Relaxed structures from a DFT study of P on Te's site in free-standing monolayer GaTe

They can include metastable forms and reference structures, such as a clean host or a free molecule. Learned potentials proposed many of the starting structures, and made any amorphous part.

A slab (Ga72PTe71, charge -1), relaxed in rev-vdW-DF2:
144
Lattice="24.6431 0 0 -12.3216 21.3416 0 0 0 21" pbc="T T F"
Te 0 2.371 7.95
Te 4.09 2.374 8.034
Te 8.207 2.372 8.043
Te 12.321 2.372 8.046
Te 16.435 2.372 8.042
Te 20.553 2.374 8.03
Te -2.048 5.911 8.033
Te 2.047 5.912 8.032
Te 6.155 5.925 8.037
Te 10.266 5.927 8.046
Te 14.377 5.927 8.046
Te 18.488 5.925 8.036
Te -4.105 9.479 8.042
Te 0 9.483 8.031
Te 4.104 9.479 8.042
Te 8.212 9.484 8.046
Te 12.321 9.485 8.048
Te 16.431 9.484 8.046
Te -6.162 13.041 8.047
Te -2.055 13.041 8.04
Te 2.054 13.041 8.04
Te 6.162 13.041 8.046
Te 10.268 13.044 8.046
Te 14.375 13.045 8.047
Te -8.219 16.605 8.044
Te -4.109 16.599 8.041
Te -0.001 16.599 8.042
Te 4.108 16.599 8.04
Te 8.218 16.604 8.042
Te 12.322 16.605 8.037
Te -10.28 20.169 8.034
Te -6.164 20.157 8.031
Te -2.055 20.157 8.041
Te 2.053 20.156 8.039
Te 6.162 20.156 8.03
Te 10.278 20.169 8.032
Ga -0.004 0.049 9.35
Ga 4.094 0.005 9.312
Ga 8.204 -0.002 9.314
Ga 12.321 -0.002 9.317
Ga 20.544 0.007 9.31
Ga 2.012 3.533 9.349
Ga 6.134 3.548 9.314
Ga 18.509 3.547 9.312
Ga 10.259 3.551 9.32
Ga 14.383 3.552 9.319
Ga -4.086 7.095 9.312
Ga -0.002 7.101 9.311
Ga 4.086 7.096 9.313
Ga 8.202 7.106 9.317
Ga 12.321 7.11 9.32
Ga 16.441 7.106 9.317
Ga -6.152 10.666 9.32
Ga -2.048 10.664 9.313
Ga 2.047 10.663 9.313
Ga 6.152 10.666 9.32
Ga 10.265 10.672 9.32
Ga 14.378 10.672 9.321
Ga -8.214 14.238 9.321
Ga -4.106 14.228 9.317
Ga 0 14.225 9.316
Ga 4.106 14.228 9.316
Ga 8.214 14.237 9.319
Ga 12.322 14.242 9.318
Ga -10.274 17.813 9.313
Ga -6.164 17.794 9.314
Ga -2.056 17.786 9.316
Ga 2.055 17.786 9.315
Ga 6.163 17.792 9.313
Ga 10.273 17.811 9.313
Ga 4.115 21.339 9.313
Ga -2.011 3.531 9.351
Ga 4.091 0.011 11.77
Ga 8.202 -0.001 11.771
Ga 12.322 -0.001 11.773
Ga 16.443 -0.001 11.77
Ga 20.558 0.011 11.768
Ga 0.003 0.295 11.808
Ga -1.799 3.41 11.809
Ga 1.797 3.41 11.807
Ga 6.097 3.542 11.77
Ga 14.392 3.55 11.776
Ga 18.545 3.544 11.768
Ga 10.252 3.55 11.777
Ga -4.064 7.066 11.769
Ga 0.001 7.091 11.769
Ga 4.064 7.066 11.769
Ga 8.196 7.103 11.774
Ga 12.321 7.108 11.777
Ga 16.447 7.103 11.774
Ga -6.147 10.66 11.777
Ga -2.046 10.66 11.771
Ga 2.047 10.659 11.771
Ga 6.147 10.66 11.777
Ga 10.263 10.673 11.777
Ga 14.379 10.673 11.777
Ga -8.217 14.245 11.778
Ga -4.106 14.228 11.774
Ga 0 14.224 11.773
Ga 4.106 14.228 11.773
Ga 8.216 14.245 11.777
Ga 12.321 14.248 11.775
Ga -10.288 17.845 11.77
Ga -6.167 17.796 11.772
Ga -2.057 17.786 11.773
Ga 2.057 17.786 11.773
Ga 6.167 17.796 11.77
Ga 10.288 17.847 11.769
P 0 2.371 12.952
Te 4.033 2.376 13.023
Te 8.185 2.372 13.04
Te 12.322 2.371 13.046
Te 16.459 2.372 13.038
Te 20.609 2.376 13.021
Te -2.021 5.862 13.022
Te 2.021 5.862 13.022
Te 6.144 5.919 13.045
Te 10.262 5.926 13.048
Te 14.381 5.926 13.048
Te 18.499 5.918 13.045
Te -4.093 9.459 13.039
Te 0 9.475 13.046
Te 4.093 9.459 13.04
Te 8.209 9.48 13.048
Te 12.321 9.485 13.05
Te 16.434 9.48 13.048
Te -6.161 13.041 13.047
Te -2.054 13.037 13.046
Te 2.054 13.037 13.046
Te 6.161 13.042 13.046
Te 10.269 13.048 13.048
Te 14.373 13.048 13.049
Te -8.23 16.624 13.041
Te -4.112 16.6 13.046
Te 0 16.599 13.046
Te 4.112 16.601 13.046
Te 8.23 16.624 13.039
Te 12.321 16.618 13.045
Te -10.309 20.217 13.021
Te -6.169 20.16 13.048
Te -2.057 20.159 13.046
Te 2.058 20.159 13.046
Te 6.17 20.161 13.044
Te 10.31 20.217 13.021
